Relaxed point defects in ZrTi7N8 (Fm-3m)

Each is one defect in a periodic cell, named by the atoms that it adds and removes. Nearby atoms may have rearranged, and its site needn't be the most stable one. Unless it was free, the lattice is the bulk crystal's, which may come from another functional.

O in place of one N atom (N47OTi42Zr6), relaxed in r2SCAN:
96
Lattice="8.5689 4.2844 -4.2844 4.2844 -8.5689 -4.2844 -8.5689 4.2844 -4.2844" pbc="T T T"
Ti 0.013 -2.138 -10.709
Ti 4.271 -2.14 -10.71
Ti 6.425 -0.109 -10.712
Ti 2.145 -0.004 -10.705
N 4.291 0.009 -10.659
N 2.139 2.145 -10.714
Ti 4.18 2.146 -10.714
Ti -2.141 -2.145 -8.678
Zr -4.28 -4.284 -8.564
N -2.09 -4.276 -8.56
Ti -0.008 -4.274 -8.566
N 2.091 -4.283 -8.565
N 6.48 -4.282 -8.567
N 10.658 -4.282 -8.568
N -0.006 -2.194 -8.56
N 8.571 -2.196 -8.567
Ti 2.139 -2.135 -8.572
N 4.282 -2.089 -8.567
Ti 6.425 -2.14 -8.558
N -2.196 -0.008 -8.561
Zr -0.01 -0.004 -8.565
N 2.193 0.001 -8.57
Ti 4.299 0.007 -8.575
N 6.374 0.008 -8.577
Zr 8.558 0.004 -8.572
Ti 2.145 2.136 -8.565
N 4.291 2.09 -8.578
N 0.004 2.194 -8.571
Ti -0.008 4.285 -8.561
N 2.09 4.284 -8.571
N 0.001 6.374 -8.571
Ti 6.425 2.144 -8.46
N -0.008 -4.276 -6.48
N 8.573 -4.282 -6.479
N -4.277 -0.009 -6.476
N 4.282 -0.002 -6.479
N 0 4.285 -6.481
Ti 0.005 -6.423 -6.421
Ti 4.28 -6.422 -6.421
Ti 2.137 -4.292 -6.425
N 4.283 -4.284 -6.376
Ti 6.429 -4.274 -6.426
O -2.142 -2.142 -6.427
Ti 0.106 -2.145 -6.424
N 2.146 -2.145 -6.424
Ti 4.24 -2.145 -6.424
N 6.426 -2.142 -6.427
Ti 8.613 -2.14 -6.429
N -0.006 -0.009 -6.375
Ti 2.139 0.003 -6.434
Ti 6.425 -0.011 -6.429
N 8.571 -0.002 -6.373
Ti -2.141 0.109 -6.424
Ti -4.289 2.136 -6.431
Ti 0.013 2.14 -6.431
Ti 4.271 2.141 -6.429
N 6.424 2.139 -6.417
N -2.14 2.152 -6.43
N 2.142 2.153 -6.416
Ti -2.143 4.25 -6.424
N -4.286 4.283 -6.372
Ti 2.143 4.319 -6.429
N 4.285 4.286 -6.374
N -2.142 6.416 -6.437
N 2.139 6.417 -6.423
Ti 2.146 -6.425 -4.292
N 4.292 -6.377 -4.276
N 2.194 -4.285 -4.284
Ti 4.299 -4.291 -4.278
N 4.283 -2.192 -4.285
N -0.008 -2.088 -4.293
Ti 2.137 -2.144 -4.277
Ti 6.429 -2.143 -4.295
Zr -4.28 -0.005 -4.285
N -2.09 -0.009 -4.293
Ti -0.008 -0.003 -4.294
N 2.091 -0.004 -4.286
Zr 4.29 0.006 -4.283
N 6.48 -0.002 -4.287
Ti -6.428 2.147 -4.289
Ti -2.141 2.138 -4.279
N -0.001 2.088 -4.283
Ti 6.428 2.144 -4.319
N -4.285 2.195 -4.284
N 4.284 2.196 -4.285
Zr 0.005 4.283 -4.29
Ti 4.277 4.277 -4.285
Ti 2.142 2.14 -4.25
N 0 0 -2.195
N 2.145 2.145 -2.152
Ti 2.146 -4.277 -2.144
Ti 0.005 -2.148 -2.146
N 2.143 -2.142 -2.142
Ti -2.144 0.005 -2.147
Ti 2.144 -0.005 -2.138
N -2.142 2.142 -2.143

Se in place of one N atom (N47SeTi42Zr6), relaxed in r2SCAN:
96
Lattice="8.5689 4.2844 -4.2844 4.2844 -8.5689 -4.2844 -8.5689 4.2844 -4.2844" pbc="T T T"
Ti 6.432 -0.266 -10.714
Ti 2.121 -0.006 -10.702
N 4.264 -0.015 -10.656
N 2.053 2.149 -10.718
Ti 4.017 2.139 -10.708
Ti -2.149 -2.144 -8.835
Zr -4.276 -4.28 -8.559
Ti -0.006 -4.275 -8.568
N 2.097 -4.27 -8.562
N 10.656 -4.278 -8.555
N 0.02 -2.195 -8.583
Ti 6.429 -2.158 -8.558
N 8.56 -2.199 -8.569
Ti 2.162 -2.13 -8.574
N 4.295 -2.094 -8.569
N -2.202 0.017 -8.586
Zr -0.02 -0.007 -8.562
N 2.189 0.001 -8.57
Ti 4.303 0.004 -8.573
N 6.372 -0.017 -8.552
Zr 8.551 0.007 -8.575
Ti 2.121 2.133 -8.562
N 4.264 2.087 -8.554
N -0.01 2.196 -8.57
Ti -0.012 4.287 -8.559
N 2.087 4.271 -8.575
N 0.003 6.374 -8.557
Ti 2.14 6.41 -8.579
Ti 6.432 2.145 -8.302
N 0.022 -4.3 -6.483
N 8.559 -4.283 -6.48
N -4.307 0.016 -6.479
N 4.295 0 -6.475
N 0.001 4.284 -6.481
Ti 2.16 -4.301 -6.423
N 4.293 -4.286 -6.381
Ti 6.429 -4.273 -6.444
Se -2.142 -2.142 -6.427
Ti 0.268 -2.14 -6.429
N 2.233 -2.149 -6.42
Ti 4.25 -2.143 -6.426
N 6.427 -2.142 -6.427
Ti 8.605 -2.142 -6.427
N 0.02 0.014 -6.374
Ti 2.162 0.005 -6.439
Ti 6.429 -0.011 -6.41
N 8.56 0 -6.37
Ti -2.149 0.267 -6.425
N 2.142 2.143 -6.427
Ti 4.267 2.14 -6.415
Ti 8.578 2.14 -6.41
Ti -4.294 2.158 -6.425
N -2.14 2.238 -6.426
Ti 0.018 2.153 -6.435
N -4.288 4.297 -6.374
Ti -2.144 4.26 -6.421
Ti 2.147 4.31 -6.434
N 4.288 4.272 -6.374
Ti 6.425 4.295 -6.41
N 2.14 6.331 -6.426
N -2.142 6.427 -6.427
Ti -0.018 6.415 -6.424
Ti 4.294 6.41 -6.424
N 6.424 2.142 -6.331
Ti 2.123 -6.426 -4.302
N 4.262 -6.374 -4.3
N 2.19 -4.285 -4.284
Ti 4.3 -4.289 -4.28
N 4.293 -2.187 -4.282
N 0.022 -2.086 -4.269
Ti 2.16 -2.146 -4.268
Ti 6.429 -2.125 -4.295
Zr -4.276 -0.01 -4.289
N -2.087 0.017 -4.267
Ti -0.006 -0.001 -4.294
N 2.097 -0.007 -4.298
Zr 4.294 0.009 -4.281
N 6.481 0.009 -4.275
N -0.003 2.09 -4.297
Ti 2.14 2.136 -4.26
Ti 6.431 2.149 -4.31
N -4.284 2.193 -4.284
Ti -2.143 2.158 -4.272
N 4.285 2.197 -4.284
N -6.372 4.267 -4.302
Zr 0.01 4.281 -4.293
N 2.197 4.275 -4.293
Ti 4.273 4.275 -4.287
N 0 -0.001 -2.193
Ti 2.141 -0.013 -2.158
Ti -0.009 2.141 -2.158
N 2.144 2.142 -2.238
Ti 4.302 2.15 -2.153
Ti 2.123 -4.267 -2.143
N 2.142 -2.142 -2.141
N -2.142 2.141 -2.143

Cl in place of one N atom (ClN47Ti42Zr6), relaxed in r2SCAN:
96
Lattice="8.5689 4.2844 -4.2844 4.2844 -8.5689 -4.2844 -8.5689 4.2844 -4.2844" pbc="T T T"
Ti 0.023 -2.132 -10.718
Ti 6.43 -0.278 -10.714
Ti 2.126 -0.011 -10.701
N 4.284 0.005 -10.659
N 2.064 2.149 -10.718
Ti 4.004 2.141 -10.71
Ti -2.147 -2.146 -8.848
Zr -4.276 -4.28 -8.56
N -2.09 -4.281 -8.566
Ti -0.01 -4.27 -8.564
N 2.095 -4.272 -8.56
N 10.656 -4.278 -8.558
N 0.001 -2.193 -8.564
Ti 6.428 -2.155 -8.555
N 8.563 -2.199 -8.567
Ti 2.159 -2.128 -8.578
N 4.293 -2.092 -8.567
N -2.199 -0.003 -8.565
Zr -0.022 -0.007 -8.562
N 2.191 0.002 -8.571
Ti 4.31 0.009 -8.578
N 6.374 0.003 -8.572
Zr 8.549 0.007 -8.576
Ti 2.126 2.132 -8.558
N 4.284 2.09 -8.574
N -0.007 2.196 -8.572
Ti -0.013 4.286 -8.558
N 2.087 4.274 -8.575
N 0.002 6.374 -8.56
Ti 2.139 6.414 -8.581
Ti 6.43 2.145 -8.291
N 0.002 -4.279 -6.481
N 8.562 -4.281 -6.48
N -4.287 -0.005 -6.475
N 4.293 -0.001 -6.477
N 0 4.285 -6.481
Ti 2.158 -4.307 -6.421
N 4.292 -4.286 -6.38
Ti 6.429 -4.272 -6.44
Cl -2.141 -2.142 -6.427
Ti 0.282 -2.141 -6.428
N 2.223 -2.15 -6.419
Ti 4.238 -2.144 -6.425
N 6.427 -2.142 -6.426
Ti 8.618 -2.141 -6.428
N 0.001 -0.005 -6.376
Ti 2.159 0.01 -6.441
Ti 6.428 -0.014 -6.414
N 8.563 -0.002 -6.37
Ti -2.147 0.279 -6.423
Ti 0.023 2.149 -6.437
N 2.142 2.148 -6.422
Ti 4.261 2.138 -6.42
Ti 8.581 2.137 -6.416
Ti -4.297 2.152 -6.426
N -2.14 2.23 -6.427
N -4.289 4.296 -6.372
Ti -2.145 4.251 -6.42
Ti 2.146 4.32 -6.433
N 4.287 4.275 -6.374
Ti 6.424 4.297 -6.414
N 2.138 6.34 -6.425
N -2.143 6.422 -6.432
Ti -0.024 6.42 -6.423
Ti 4.297 6.416 -6.421
N 6.423 2.141 -6.34
Ti 2.126 -6.425 -4.308
N 4.281 -6.378 -4.28
N 2.192 -4.286 -4.282
Ti 4.308 -4.294 -4.275
N 4.292 -2.189 -4.283
N 0.002 -2.088 -4.29
Ti 2.158 -2.148 -4.262
Ti 6.429 -2.129 -4.297
Zr -4.276 -0.009 -4.288
N -2.09 -0.003 -4.288
Ti -0.01 -0.005 -4.299
N 2.095 -0.009 -4.297
Zr 4.294 0.009 -4.281
N 6.481 0.006 -4.278
N -0.004 2.088 -4.296
Ti 2.139 2.135 -4.251
Ti 6.431 2.149 -4.32
N -4.286 2.195 -4.282
Ti -2.144 2.155 -4.27
N 4.284 2.197 -4.285
Zr 0.009 4.281 -4.293
N 2.197 4.278 -4.29
Ti 4.271 4.273 -4.286
N -0.002 -0.002 -2.195
Ti 2.14 -0.014 -2.155
Ti -0.012 2.142 -2.152
N 2.145 2.142 -2.23
Ti 2.126 -4.261 -2.144
N 2.142 -2.14 -2.14
N -2.142 2.14 -2.144

F in place of one N atom (FN47Ti42Zr6), relaxed in r2SCAN:
96
Lattice="8.5689 4.2844 -4.2844 4.2844 -8.5689 -4.2844 -8.5689 4.2844 -4.2844" pbc="T T T"
Ti 0.03 -2.133 -10.711
Ti 4.254 -2.142 -10.707
Ti 6.427 -0.214 -10.714
Ti 2.138 -0.012 -10.701
N 4.3 0.019 -10.66
N 2.115 2.147 -10.716
Ti 4.07 2.145 -10.714
Ti -2.143 -2.146 -8.783
Zr -4.274 -4.28 -8.56
N -2.09 -4.266 -8.551
Ti -0.014 -4.269 -8.562
N 2.092 -4.279 -8.563
N 10.659 -4.281 -8.566
N -0.014 -2.193 -8.551
N 8.569 -2.197 -8.566
Ti 2.147 -2.13 -8.58
N 4.286 -2.089 -8.567
N -2.197 -0.017 -8.552
Zr -0.021 -0.008 -8.561
N 2.192 0.003 -8.571
Ti 4.312 0.011 -8.58
N 6.374 0.017 -8.586
Zr 8.548 0.008 -8.577
Ti 2.138 2.133 -8.557
N 4.3 2.092 -8.588
N 0.001 2.194 -8.573
Ti -0.013 4.286 -8.558
N 2.09 4.281 -8.572
N 0.001 6.375 -8.567
Ti 6.425 -2.145 -8.548
Ti 6.427 2.145 -8.355
N -0.015 -4.264 -6.48
N 8.57 -4.281 -6.478
N -4.27 -0.02 -6.474
N 4.286 -0.002 -6.479
N -0.001 4.285 -6.481
Ti 0.018 -6.426 -6.418
Ti 4.267 -6.422 -6.424
Ti 2.144 -4.306 -6.425
N 4.286 -4.284 -6.377
Ti 6.43 -4.264 -6.432
F -2.139 -2.141 -6.428
Ti 0.215 -2.144 -6.425
N 2.171 -2.147 -6.421
Ti 4.226 -2.145 -6.424
N 6.426 -2.142 -6.426
Ti 8.628 -2.14 -6.429
N -0.014 -0.018 -6.376
Ti 2.147 0.011 -6.439
Ti 6.425 -0.021 -6.424
N 8.569 -0.003 -6.372
Ti -2.143 0.215 -6.423
Ti -4.302 2.14 -6.431
Ti 0.03 2.143 -6.436
Ti 4.254 2.138 -6.427
N 6.423 2.139 -6.39
N -2.139 2.179 -6.429
N 2.142 2.156 -6.413
Ti -2.145 4.239 -6.421
N -4.288 4.288 -6.371
Ti 2.146 4.33 -6.432
N 4.285 4.282 -6.375
N -2.143 6.413 -6.441
N 2.138 6.39 -6.423
Ti 2.139 -6.427 -4.306
N 4.299 -6.379 -4.264
N 2.192 -4.287 -4.282
Ti 4.31 -4.296 -4.273
N 4.286 -2.192 -4.285
N -0.015 -2.089 -4.304
Ti 2.144 -2.144 -4.263
Ti 6.43 -2.137 -4.304
Zr -4.274 -0.009 -4.288
N -2.09 -0.018 -4.303
Ti -0.014 -0.007 -4.3
N 2.092 -0.006 -4.29
Zr 4.293 0.008 -4.282
N 6.481 0 -4.284
Ti -6.431 2.141 -4.299
Ti -2.141 2.143 -4.269
N -0.003 2.087 -4.288
Ti 6.43 2.147 -4.33
N -4.286 2.195 -4.283
N 4.284 2.197 -4.285
Zr 0.008 4.282 -4.292
N 2.196 4.284 -4.284
Ti 4.271 4.273 -4.286
Ti 2.14 2.136 -4.239
N -0.002 -0.002 -2.195
N 2.145 2.145 -2.179
Ti 2.139 -4.262 -2.142
Ti 0.018 -2.151 -2.143
N 2.142 -2.141 -2.141
Ti -2.146 0.015 -2.141
Ti 2.144 -0.016 -2.143
N -2.142 2.141 -2.144

S in place of one N atom (N47STi42Zr6), relaxed in r2SCAN:
96
Lattice="8.5689 4.2844 -4.2844 4.2844 -8.5689 -4.2844 -8.5689 4.2844 -4.2844" pbc="T T T"
Ti 6.429 -0.218 -10.713
Ti 2.129 -0.005 -10.703
N 4.269 -0.011 -10.656
N 2.077 2.147 -10.716
Ti 4.066 2.142 -10.711
Ti -2.146 -2.144 -8.787
Zr -4.278 -4.282 -8.561
Ti -0.005 -4.276 -8.568
N 2.095 -4.275 -8.563
N 10.657 -4.28 -8.56
N 0.015 -2.195 -8.58
Ti 6.427 -2.153 -8.559
N 8.563 -2.198 -8.569
Ti 2.155 -2.133 -8.573
N 4.291 -2.093 -8.569
N -2.2 0.013 -8.582
Zr -0.016 -0.005 -8.563
N 2.19 0.001 -8.57
Ti 4.299 0.004 -8.573
N 6.372 -0.013 -8.556
Zr 8.555 0.005 -8.574
Ti 2.129 2.135 -8.564
N 4.269 2.087 -8.557
N -0.006 2.195 -8.57
Ti -0.009 4.286 -8.56
N 2.088 4.275 -8.574
N 0.003 6.374 -8.561
Ti 2.141 6.417 -8.577
Ti 6.429 2.144 -8.351
N 0.016 -4.296 -6.482
N 8.563 -4.283 -6.48
N -4.301 0.012 -6.479
N 4.291 0 -6.476
N 0 4.285 -6.481
Ti 2.153 -4.296 -6.423
N 4.29 -4.286 -6.38
Ti 6.429 -4.275 -6.438
S -2.142 -2.142 -6.427
Ti 0.219 -2.142 -6.427
N 2.209 -2.147 -6.421
Ti 4.249 -2.143 -6.425
N 6.427 -2.142 -6.427
Ti 8.605 -2.141 -6.427
N 0.015 0.011 -6.374
Ti 2.155 0.004 -6.436
Ti 6.427 -0.01 -6.416
N 8.563 0 -6.371
Ti -2.146 0.218 -6.424
Ti 0.014 2.15 -6.433
N 2.143 2.146 -6.424
Ti 4.27 2.14 -6.419
N 6.424 2.141 -6.355
Ti 8.576 2.14 -6.416
Ti -4.291 2.151 -6.426
N -2.14 2.214 -6.427
N -4.287 4.292 -6.374
Ti -2.143 4.258 -6.423
Ti 2.145 4.312 -6.431
N 4.287 4.277 -6.374
Ti 6.425 4.292 -6.417
N -2.142 6.424 -6.43
Ti -0.014 6.419 -6.425
N 2.14 6.355 -6.425
Ti 4.291 6.416 -6.424
Ti 2.13 -6.424 -4.297
N 4.268 -6.375 -4.297
N 2.191 -4.285 -4.284
Ti 4.297 -4.288 -4.281
N 4.29 -2.189 -4.283
N 0.016 -2.086 -4.272
Ti 2.153 -2.146 -4.272
Ti 6.429 -2.131 -4.294
Zr -4.278 -0.008 -4.287
N -2.088 0.013 -4.271
Ti -0.005 -0.001 -4.293
N 2.095 -0.005 -4.294
Zr 4.292 0.008 -4.282
N 6.481 0.005 -4.28
N -0.002 2.089 -4.292
Ti 2.141 2.139 -4.258
Ti 6.43 2.147 -4.312
N -4.284 2.193 -4.284
Ti -2.143 2.151 -4.276
N 4.285 2.197 -4.285
N -6.372 4.271 -4.298
Zr 0.008 4.282 -4.292
N 2.196 4.28 -4.289
Ti 4.275 4.276 -4.286
N 0 0 -2.193
Ti 2.141 -0.009 -2.151
Ti -0.006 2.142 -2.151
N 2.144 2.143 -2.214
Ti 2.13 -4.272 -2.145
N 2.142 -2.142 -2.142
N -2.142 2.142 -2.143
Ti 4.299 2.149 -2.15
